Relaxed crystal structures

CoIrSb6 (Pn-3), relaxed in r2SCAN:
{"group": "Pn-3", "origin": 1, "cell": {"a": 9.197}, "sites": [["Co", "4b", 0.25, 0.25, 0.25], ["Ir", "4c", 0.75, 0.75, 0.75], ["Sb", "24h", 0.0053, 0.3371, 0.1558]]}

CoIrSb6 (C2/m), relaxed in r2SCAN:
{"group": "I2/m", "cell": {"a": 9.2, "b": 9.204, "c": 9.195, "beta": 89.6}, "sites": [["Co", "4e", 0.25, 0.25, 0.25], ["Ir", "4f", 0.25, 0.25, 0.75], ["Sb", "8j", 0.0064, 0.337, 0.1558], ["Sb", "8j", 0.337, 0.1558, 0.0058], ["Sb", "4i", 0.1586, 0, 0.3334], ["Sb", "4i", 0.8474, 0, 0.3414]]}

RhIrSb6 (C2/m), relaxed in r2SCAN:
{"group": "I2/m", "cell": {"a": 9.32, "b": 9.318, "c": 9.321, "beta": 90.03}, "sites": [["Rh", "4e", 0.25, 0.25, 0.25], ["Ir", "4f", 0.25, 0.25, 0.75], ["Sb", "8j", 0.0005, 0.3397, 0.1538], ["Sb", "8j", 0.3397, 0.1539, 0.0007], ["Sb", "4i", 0.1544, 0, 0.34], ["Sb", "4i", 0.8468, 0, 0.3396]]}

Ir3Sn3Ge4 (Im-3m), relaxed in r2SCAN:
{"group": "Im-3m", "cell": {"a": 9.02}, "sites": [["Ir", "12e", 0.3293, 0, 0], ["Sn", "12d", 0.25, 0, 0.5], ["Ge", "16f", 0.1657, 0.1657, 0.1657]]}

RuIrSb5Te (C2/m), relaxed in r2SCAN:
{"group": "I2/m", "cell": {"a": 9.351, "b": 9.291, "c": 9.354, "beta": 90.1}, "sites": [["Ru", "4e", 0.25, 0.25, 0.25], ["Ir", "4f", 0.25, 0.25, 0.75], ["Sb", "8j", 0.0012, 0.3396, 0.1531], ["Sb", "8j", 0.3406, 0.1534, 0.0018], ["Te", "4i", 0.1545, 0, 0.336], ["Sb", "4i", 0.8421, 0, 0.3319]]}

FeIrSb5Te (C2/m), relaxed in r2SCAN:
{"group": "I2/m", "cell": {"a": 9.242, "b": 9.184, "c": 9.243, "beta": 89.72}, "sites": [["Fe", "4e", 0.25, 0.25, 0.25], ["Ir", "4f", 0.25, 0.25, 0.75], ["Sb", "8j", 0.0064, 0.3373, 0.1549], ["Sb", "8j", 0.3383, 0.1553, 0.0064], ["Te", "4i", 0.1583, 0, 0.3303], ["Sb", "4i", 0.8435, 0, 0.3333]]}

FeIrSb5Te (C2/m), relaxed in PBEsol:
{"group": "I2/m", "cell": {"a": 9.183, "b": 9.106, "c": 9.175, "beta": 89.6}, "sites": [["Fe", "4e", 0.25, 0.25, 0.25], ["Ir", "4f", 0.25, 0.25, 0.75], ["Sb", "8j", 0.0073, 0.3365, 0.1558], ["Sb", "8j", 0.3379, 0.1565, 0.007], ["Te", "4i", 0.1602, 0, 0.3284], ["Sb", "4i", 0.8436, 0, 0.3359]]}

CoIrSb5As (C2/m), relaxed in r2SCAN:
{"group": "I2/m", "cell": {"a": 9.092, "b": 8.942, "c": 9.159, "beta": 90.11}, "sites": [["Co", "4e", 0.25, 0.25, 0.25], ["Ir", "4f", 0.25, 0.25, 0.75], ["Sb", "8j", 0.0066, 0.3359, 0.155], ["Sb", "8j", 0.3372, 0.1577, 0.0062], ["Sb", "4i", 0.1477, 0, 0.3404], ["As", "4i", 0.8446, 0, 0.3408]]}

CoIrSb6 (Pccm), relaxed in r2SCAN:
{"group": "Pccm", "cell": {"a": 9.198, "b": 9.198, "c": 18.403}, "sites": [["Co", "8r", 0.2495, 0.2499, 0.1247], ["Ir", "8r", 0.7495, 0.2502, 0.1254], ["Sb", "8r", 0.0051, 0.337, 0.0779], ["Sb", "8r", 0.1558, 0.0053, 0.1686], ["Sb", "4q", 0.333, 0.158, 0], ["Sb", "4q", 0.6587, 0.1533, 0], ["Sb", "8r", 0.4939, 0.163, 0.1721], ["Sb", "8r", 0.3442, 0.494, 0.0816], ["Sb", "8r", 0.1628, 0.3443, 0.2472]]}

CoIrSb6 (Pmmn), relaxed in r2SCAN:
{"group": "Pmmn", "origin": 1, "cell": {"a": 9.206, "b": 9.205, "c": 9.201}, "sites": [["Co", "4c", 0.25, 0.25, 0], ["Ir", "4d", 0.25, 0.25, 0.5], ["Sb", "4e", 0, 0.3342, 0.9107], ["Sb", "4e", 0, 0.3399, 0.5996], ["Sb", "4f", 0.1581, 0, 0.0819], ["Sb", "4f", 0.1534, 0, 0.4071], ["Sb", "8g", 0.3369, 0.1559, 0.7567]]}
